Relaxed structures: Fm-3m Li2S(110) on P-4m2 AlInP2(112) [zincblende (110)]

6 cells of Li2S(110) on 3 of AlInP2(112), with [1-11] along [20-1]; the film is strained by +0.2% and −0.1% in the plane and +0.1% along its normal. The learned potential PET-MAD placed the film on the substrate, for up to three pairs of terminations. DFT then relaxed up to 6 Å on each side of the interface, with the rest of the substrate held and the rest of the film rigid, and the same atoms of each slab alone.

The interface (27 Al, 27 In, 108 Li, 54 P and 54 S atoms), relaxed in r2SCAN+rVV10:
270
Lattice="5.6563 8.0216 0 -11.3126 8.0216 0 0 0 48" pbc="T T F"
P -7.132 5.844 6.677
P -1.476 5.844 6.677
P -7.132 13.866 6.677
P -1.676 2.04 6.84
P -7.332 10.062 6.84
P -1.676 10.062 6.84
Al -0.423 3.911 7.403
In -6.048 7.989 7.356
In -0.392 7.989 7.356
In 5.264 7.989 7.356
Al -6.079 11.933 7.403
Al -0.423 11.933 7.403
P -4.262 3.85 8.879
P 1.394 3.851 8.879
In -2.831 5.938 8.853
In 2.826 5.938 8.853
Al -8.498 9.967 8.9
Al -2.841 9.967 8.9
Al 2.815 9.967 8.9
P -4.262 11.872 8.879
In -2.831 13.959 8.853
P -9.89 8.043 9.071
P -4.234 8.043 9.071
P 1.422 8.043 9.071
P -1.431 1.855 10.854
P -7.088 9.877 10.854
P -1.431 9.877 10.854
In -0.025 3.963 10.996
P -7.113 6.053 11.024
P -1.456 6.053 11.024
P 4.2 6.053 11.024
Al -5.672 7.956 10.987
Al -0.015 7.956 10.987
In -5.681 11.985 10.996
In -0.025 11.985 10.996
Al -5.671 15.978 10.987
P -9.899 7.875 12.878
P -4.242 7.875 12.878
P 1.414 7.875 12.878
Al -2.828 5.96 12.968
Al 2.828 5.96 12.968
In -8.485 9.971 12.968
In -2.828 9.971 12.968
In 2.828 9.971 12.968
Al -2.828 13.982 12.968
P -4.242 4.045 13.058
P 1.414 4.045 13.058
P -4.242 12.067 13.058
P -7.07 5.881 14.883
P -1.414 5.881 14.883
P -7.07 13.903 14.883
Al 0 3.966 14.973
In -5.656 7.977 14.973
In 0 7.977 14.973
Al -5.656 11.988 14.973
Al 0 11.988 14.973
In -5.656 15.999 14.973
P -1.414 2.051 15.063
P -7.07 10.073 15.063
P -1.414 10.073 15.063
P -4.242 3.887 16.889
P 1.414 3.887 16.889
P -4.242 11.908 16.889
In -2.828 5.983 16.979
In 2.828 5.983 16.979
Al -8.485 9.993 16.979
Al -2.828 9.994 16.979
Al 2.828 9.993 16.979
In -2.828 14.004 16.979
P -9.899 8.079 17.069
P -4.242 8.079 17.069
P 1.414 8.079 17.069
P -1.473 1.919 18.913
In -0.003 3.973 18.933
Al -5.673 8.002 18.925
P -7.097 9.894 18.893
P -1.405 9.888 18.908
Al 0.013 7.97 18.996
Al 5.618 8.027 18.989
In -5.643 11.965 19.008
In -0.017 12.009 19.027
P -7.085 6.106 19.059
P -1.423 6.052 19.07
P 4.272 6.06 19.072
P -4.163 7.87 20.773
Al -8.585 6.086 20.909
P 1.532 7.889 20.869
In -2.949 2.112 20.993
P 1.517 4.041 20.992
Al -2.86 5.917 20.991
Al 2.931 5.951 21.04
P -10.057 7.949 20.988
In -8.476 9.917 21.035
P -4.135 12.093 21.044
In -2.751 9.965 21.067
P -4.449 4.144 21.277
Al -0.37 4.041 22.297
In -5.951 7.9 22.455
P -1.506 5.896 22.881
In 0.035 7.886 22.857
In 5.182 8.018 22.936
Al -5.533 11.984 22.934
P -7.527 6.063 22.986
P -6.886 10.098 22.966
P -1.572 2.265 23.129
Al -0.541 12.13 23.094
P -7.186 13.74 23.079
P -1.429 9.94 23.21
S -4.667 11.651 25.111
Li -7.462 12.044 25.199
Li -2.971 13.456 25.221
Li 3.33 6.688 25.323
S 0.986 7.506 25.267
Li 2.674 9.356 25.289
Li -2.332 10.798 25.345
Li -0.694 5.562 25.361
Li -1.603 8.157 25.371
Li -6.426 9.576 25.392
Li 0.399 2.573 25.464
Li -3.862 4.149 25.484
S -6.215 4.521 25.458
Li -5.105 6.644 25.593
S 4.925 8.463 25.634
Li -9.753 8.117 25.654
S -8.677 10.104 25.746
S -2.895 6.221 25.774
Li -5.197 12.764 27.233
Li 1.404 6.06 27.334
Li 0.51 8.761 27.306
Li -4.245 10.106 27.34
S -3.623 2.659 27.38
S -0.04 4.102 27.366
S 3.747 5.368 27.38
S -9.29 6.624 27.402
S -5.686 8.148 27.367
S -1.885 9.484 27.398
Li -1.318 2.005 27.48
Li -2.332 4.795 27.544
Li -6.978 6.05 27.466
Li -8.021 8.773 27.543
Li -0.312 11.322 27.462
Li 2.297 3.421 27.552
Li -3.312 7.506 27.596
Li -6.041 15.264 27.557
Li 0.483 2.721 29.446
Li -4.173 4.054 29.44
S -6.53 4.714 29.422
Li -0.442 5.414 29.425
Li 3.295 6.711 29.405
S 0.961 7.412 29.376
Li -1.368 8.096 29.421
Li -6.107 9.433 29.436
Li 2.401 9.384 29.414
Li -2.34 10.756 29.41
S -4.697 11.42 29.363
Li -7.043 12.088 29.403
Li -3.264 13.386 29.416
S -0.89 0.684 29.459
S -2.806 6.091 29.516
Li -5.162 6.739 29.454
Li -9.843 8.062 29.451
S -8.47 10.082 29.514
Li -1.383 2.054 31.44
S -3.74 2.723 31.44
Li 2.388 3.391 31.44
S 0.031 4.06 31.44
Li -2.326 4.728 31.44
S 3.802 5.397 31.44
Li -7.04 6.065 31.44
Li 1.445 6.065 31.44
S -9.396 6.734 31.44
Li -3.269 7.402 31.44
Li 5.216 7.402 31.44
S -5.625 8.071 31.44
Li -7.982 8.739 31.44
Li 0.502 8.739 31.44
S -1.855 9.408 31.44
Li -4.211 10.076 31.44
Li -0.44 11.413 31.44
Li -5.154 12.75 31.44
S -0.912 0.717 33.442
Li 0.502 2.723 33.442
Li -4.211 4.06 33.442
S -6.568 4.728 33.442
Li -0.44 5.397 33.442
S -2.797 6.065 33.442
Li -5.154 6.734 33.442
Li 3.33 6.734 33.442
S 0.974 7.402 33.442
Li -9.868 8.071 33.442
Li -1.383 8.071 33.442
Li -6.097 9.408 33.442
Li 2.388 9.408 33.442
S -8.454 10.076 33.442
Li -2.326 10.745 33.442
S -4.683 11.413 33.442
Li -7.04 12.082 33.442
Li -3.269 13.419 33.442
Li -1.383 2.054 35.445
S -3.74 2.723 35.445
Li 2.388 3.391 35.445
S 0.031 4.06 35.445
Li -2.326 4.728 35.445
S 3.802 5.397 35.445
Li -7.04 6.065 35.445
Li 1.445 6.065 35.445
S -9.396 6.734 35.445
Li -3.269 7.402 35.445
Li 5.216 7.402 35.445
S -5.625 8.071 35.445
Li -7.982 8.739 35.445
Li 0.502 8.739 35.445
S -1.855 9.408 35.445
Li -4.211 10.076 35.445
Li -0.44 11.413 35.445
Li -5.154 12.75 35.445
S -0.912 0.718 37.418
Li 0.502 2.72 37.435
Li -4.211 4.063 37.437
S -6.568 4.729 37.418
Li -0.44 5.4 37.437
S -2.797 6.065 37.418
Li -5.154 6.731 37.435
Li 3.331 6.737 37.437
S 0.974 7.402 37.418
Li -9.867 8.074 37.437
Li -1.383 8.068 37.435
Li -6.096 9.411 37.437
Li 2.388 9.405 37.435
S -8.454 10.076 37.418
Li -2.325 10.748 37.437
S -4.683 11.413 37.418
Li -7.039 12.079 37.435
Li -3.268 13.416 37.435
Li -1.379 2.04 39.424
Li -2.332 4.745 39.423
Li -7.035 6.051 39.424
Li 1.439 6.082 39.423
Li -3.264 7.388 39.424
Li 5.21 7.419 39.423
Li 0.507 8.725 39.424
Li -7.989 8.756 39.423
Li -4.218 10.093 39.423
Li -8.92 11.399 39.424
Li -0.447 11.43 39.423
Li -5.149 12.736 39.424
S -3.74 2.724 39.466
S 0.031 4.061 39.466
S 3.802 5.398 39.466
S -9.396 6.734 39.466
S -5.625 8.072 39.466
S -1.855 9.408 39.466
Li 0.553 2.579 41.325
Li -4.258 4.203 41.331
Li -0.487 5.54 41.331
Li -5.103 6.59 41.325
Li 3.283 6.877 41.331
Li -1.333 7.927 41.325
Li -9.915 8.214 41.331
Li 2.438 9.264 41.325
Li -6.144 9.551 41.331
Li -2.373 10.888 41.331
Li -6.989 11.937 41.325
Li -3.218 13.274 41.325
S -0.91 0.718 41.393
S -6.566 4.729 41.393
S -2.795 6.066 41.393
S 0.976 7.403 41.393
S -8.452 10.077 41.393
S -4.681 11.414 41.393

The strained slab of Fm-3m Li2S(110) alone (108 Li and 54 S atoms), relaxed in r2SCAN+rVV10:
162
Lattice="5.6563 8.0216 0 -11.3126 8.0216 0 0 0 30.24" pbc="T T F"
S -0.924 0.72 7.171
Li 0.539 2.582 7.238
Li -4.271 4.203 7.229
S -6.581 4.73 7.172
Li -0.503 5.543 7.238
S -2.81 6.069 7.171
Li -5.118 6.59 7.247
Li 3.27 6.877 7.228
S 0.962 7.404 7.17
Li -1.347 7.93 7.236
Li -9.928 8.215 7.237
Li 2.425 9.265 7.246
Li -6.157 9.55 7.231
S -8.466 10.077 7.172
Li -2.386 10.89 7.238
S -4.694 11.416 7.171
Li -7.003 11.938 7.245
Li -3.233 13.278 7.24
Li -1.391 2.047 9.139
S -3.754 2.726 9.097
Li 2.377 3.383 9.138
S 0.016 4.063 9.097
Li -2.346 4.745 9.137
S 3.787 5.401 9.097
Li -7.051 6.055 9.139
Li 1.427 6.082 9.138
S -9.411 6.737 9.098
Li -3.275 7.392 9.139
Li 5.195 7.419 9.137
S -5.64 8.074 9.097
Li 0.491 8.729 9.138
Li -8 8.757 9.139
S -1.869 9.409 9.097
Li -4.231 10.091 9.137
Li -0.458 11.43 9.14
Li -5.163 12.74 9.14
S -0.926 0.72 11.144
Li 0.488 2.722 11.127
Li -4.226 4.064 11.125
S -6.582 4.73 11.144
Li -0.455 5.402 11.126
S -2.812 6.067 11.144
Li -5.169 6.734 11.125
Li 3.317 6.739 11.125
S 0.959 7.405 11.144
Li -9.882 8.076 11.126
Li -1.398 8.071 11.127
Li -6.111 9.414 11.127
Li 2.372 9.406 11.127
S -8.468 10.079 11.144
Li -2.34 10.749 11.125
S -4.697 11.416 11.144
Li -7.054 12.081 11.126
Li -3.283 13.418 11.126
Li -1.398 2.057 13.117
S -3.755 2.725 13.117
Li 2.373 3.393 13.117
S 0.016 4.062 13.117
Li -2.34 4.73 13.117
S 3.787 5.399 13.117
Li -7.054 6.067 13.117
Li 1.43 6.067 13.117
S -9.411 6.736 13.117
Li -3.283 7.404 13.117
Li 5.201 7.404 13.117
S -5.64 8.073 13.117
Li -7.997 8.741 13.117
Li 0.488 8.741 13.117
S -1.869 9.41 13.117
Li -4.226 10.078 13.117
Li -0.455 11.415 13.117
Li -5.169 12.752 13.117
S -0.926 0.719 15.119
Li 0.488 2.725 15.119
Li -4.226 4.062 15.119
S -6.583 4.73 15.119
Li -0.455 5.399 15.119
S -2.812 6.067 15.119
Li -5.169 6.736 15.119
Li 3.316 6.736 15.119
S 0.959 7.404 15.119
Li -9.882 8.073 15.119
Li -1.398 8.073 15.119
Li -6.111 9.41 15.119
Li 2.373 9.41 15.119
S -8.468 10.078 15.119
Li -2.34 10.747 15.119
S -4.697 11.415 15.119
Li -7.054 12.084 15.119
Li -3.283 13.421 15.119
Li -1.398 2.057 17.122
S -3.755 2.725 17.122
Li 2.373 3.393 17.122
S 0.016 4.062 17.122
Li -2.34 4.73 17.122
S 3.787 5.399 17.122
Li -7.054 6.067 17.122
Li 1.43 6.067 17.122
S -9.411 6.736 17.122
Li -3.283 7.404 17.122
Li 5.201 7.404 17.122
S -5.64 8.073 17.122
Li -7.997 8.741 17.122
Li 0.488 8.741 17.122
S -1.869 9.41 17.122
Li -4.226 10.078 17.122
Li -0.455 11.415 17.122
Li -5.169 12.752 17.122
S -0.926 0.72 19.095
Li 0.488 2.722 19.112
Li -4.225 4.065 19.113
S -6.583 4.731 19.095
Li -0.454 5.402 19.113
S -2.812 6.067 19.095
Li -5.168 6.733 19.112
Li 3.317 6.739 19.113
S 0.959 7.404 19.095
Li -9.881 8.076 19.113
Li -1.397 8.07 19.112
Li -6.111 9.413 19.113
Li 2.373 9.407 19.112
S -8.468 10.078 19.095
Li -2.34 10.75 19.113
S -4.697 11.415 19.095
Li -7.054 12.081 19.112
Li -3.283 13.418 19.112
Li -1.393 2.042 21.101
S -3.755 2.726 21.143
Li 2.378 3.379 21.101
S 0.016 4.063 21.143
Li -2.347 4.747 21.1
S 3.787 5.4 21.143
Li -7.05 6.053 21.101
Li 1.424 6.084 21.1
S -9.411 6.736 21.143
Li -3.279 7.39 21.101
Li 5.195 7.421 21.1
S -5.64 8.073 21.143
Li 0.492 8.727 21.101
Li -8.003 8.758 21.1
S -1.869 9.41 21.143
Li -4.232 10.095 21.1
Li -0.461 11.432 21.1
Li -5.164 12.738 21.101
Li 0.538 2.581 23.002
Li -4.273 4.205 23.008
Li -0.502 5.542 23.008
Li -5.118 6.592 23.002
Li 3.269 6.879 23.008
Li -1.347 7.929 23.002
Li -9.929 8.216 23.008
Li 2.424 9.266 23.002
Li -6.158 9.553 23.008
Li -2.387 10.89 23.008
Li -7.003 11.939 23.002
Li -3.233 13.276 23.002
S -0.924 0.72 23.07
S -6.581 4.731 23.07
S -2.81 6.068 23.07
S 0.961 7.405 23.07
S -8.466 10.079 23.07
S -4.695 11.416 23.07
